Relaxed surfaces of Y4P3 (R-3m)

Miller indices refer to the conventional cell with roughly a = 4.0 Å, c = 38.1 Å. A slab's termination, or an adsorbate's site, needn't be the most stable one. Unless it was free, the lattice is the bulk crystal's, which may come from another functional.

A (0001) slab (3 P and 4 Y atoms), relaxed in r2SCAN:
7
Lattice="3.9985 0 0 -1.9993 3.4628 0 0 0 24.8388" pbc="T T F"
Y 0 0 7.655
P 1.999 1.154 9.121
Y 0 2.309 10.839
P 0 0 12.419
Y 1.999 1.154 13.999
P 0 2.309 15.718
Y 0 0 17.184

A (0 1 -1 11) slab (15 P and 20 Y atoms), relaxed in r2SCAN:
35
Lattice="3.9985 0 0 1.9993 17.981 0 0 0 26.9396" pbc="T T F"
Y 1.999 5.798 7.737
P 3.999 7.588 7.809
Y 1.999 9.589 8.356
P 3.999 11.524 8.479
Y 1.999 13.393 8.988
P 3.999 15.443 9.15
Y 1.999 17.201 9.657
Y 3.999 3.172 10.129
P 1.999 5.06 10.318
Y 3.999 7.12 10.725
P 1.999 9.058 11.017
Y 3.999 11.016 11.336
P 1.999 13.025 11.712
Y 3.999 14.913 11.93
Y 1.999 0.784 12.535
P 3.999 2.663 12.799
Y 1.999 4.672 13.167
P 3.999 6.619 13.47
Y 1.999 8.566 13.773
P 3.999 10.575 14.141
Y 1.999 12.454 14.405
Y 1.999 16.307 15.01
P 1.999 0.213 15.228
Y 3.999 2.222 15.604
P 1.999 4.181 15.922
Y 3.999 6.119 16.215
P 1.999 8.178 16.621
Y 3.999 10.067 16.811
Y 3.999 14.019 17.282
P 1.999 15.777 17.789
Y 3.999 17.826 17.952
P 3.999 1.714 18.46
Y 1.999 3.649 18.584
P 3.999 5.65 19.131
Y 1.999 7.44 19.203

A (01-18) slab (12 P and 16 Y atoms), relaxed in r2SCAN:
28
Lattice="3.9985 0 0 0 15.7281 0 0 0 23.8405" pbc="T T F"
P 0 7.611 7.58
P 0 11.626 7.616
P 0 15.613 7.673
Y 1.999 5.797 7.801
Y 1.999 9.675 7.796
Y 1.999 13.558 7.829
Y 1.999 1.69 7.963
Y 0 3.726 10.511
P 1.999 5.613 10.491
Y 0 7.663 10.515
P 1.999 9.623 10.519
Y 0 11.6 10.508
Y 0 15.537 10.508
P 1.999 13.64 10.579
Y 1.999 1.688 13.332
P 0 3.585 13.261
Y 1.999 5.625 13.332
P 0 7.601 13.322
Y 1.999 9.562 13.326
P 0 11.612 13.35
Y 1.999 13.498 13.329
Y 0 15.535 15.877
Y 0 3.667 16.011
Y 0 7.549 16.045
Y 0 11.427 16.039
P 1.999 1.611 16.168
P 1.999 5.598 16.225
P 1.999 9.613 16.261

A (01-15) slab (12 P and 16 Y atoms), relaxed in r2SCAN:
28
Lattice="3.9985 0 0 1.9993 13.9789 0 0 0 27.1314" pbc="T T F"
P 1.999 2.388 7.982
Y 3.999 4.206 8.058
Y 3.999 0.43 8.555
P 3.999 12.485 8.747
Y 1.999 10.616 9.306
P 3.999 8.577 9.485
Y 1.999 6.828 10.043
Y 1.999 2.943 10.78
P 3.999 1.071 11.232
Y 3.999 13.046 11.583
P 1.999 11.105 11.995
Y 3.999 9.18 12.375
P 1.999 7.149 12.765
Y 3.999 5.324 13.194
Y 3.999 1.506 13.937
P 3.999 13.66 14.367
Y 1.999 11.629 14.757
P 3.999 9.705 15.137
Y 1.999 7.764 15.548
P 3.999 5.759 15.899
Y 1.999 3.887 16.351
Y 1.999 0.003 17.088
P 1.999 12.232 17.646
Y 3.999 10.194 17.826
P 1.999 8.325 18.385
Y 3.999 6.401 18.576
Y 3.999 2.625 19.073
P 1.999 4.443 19.149
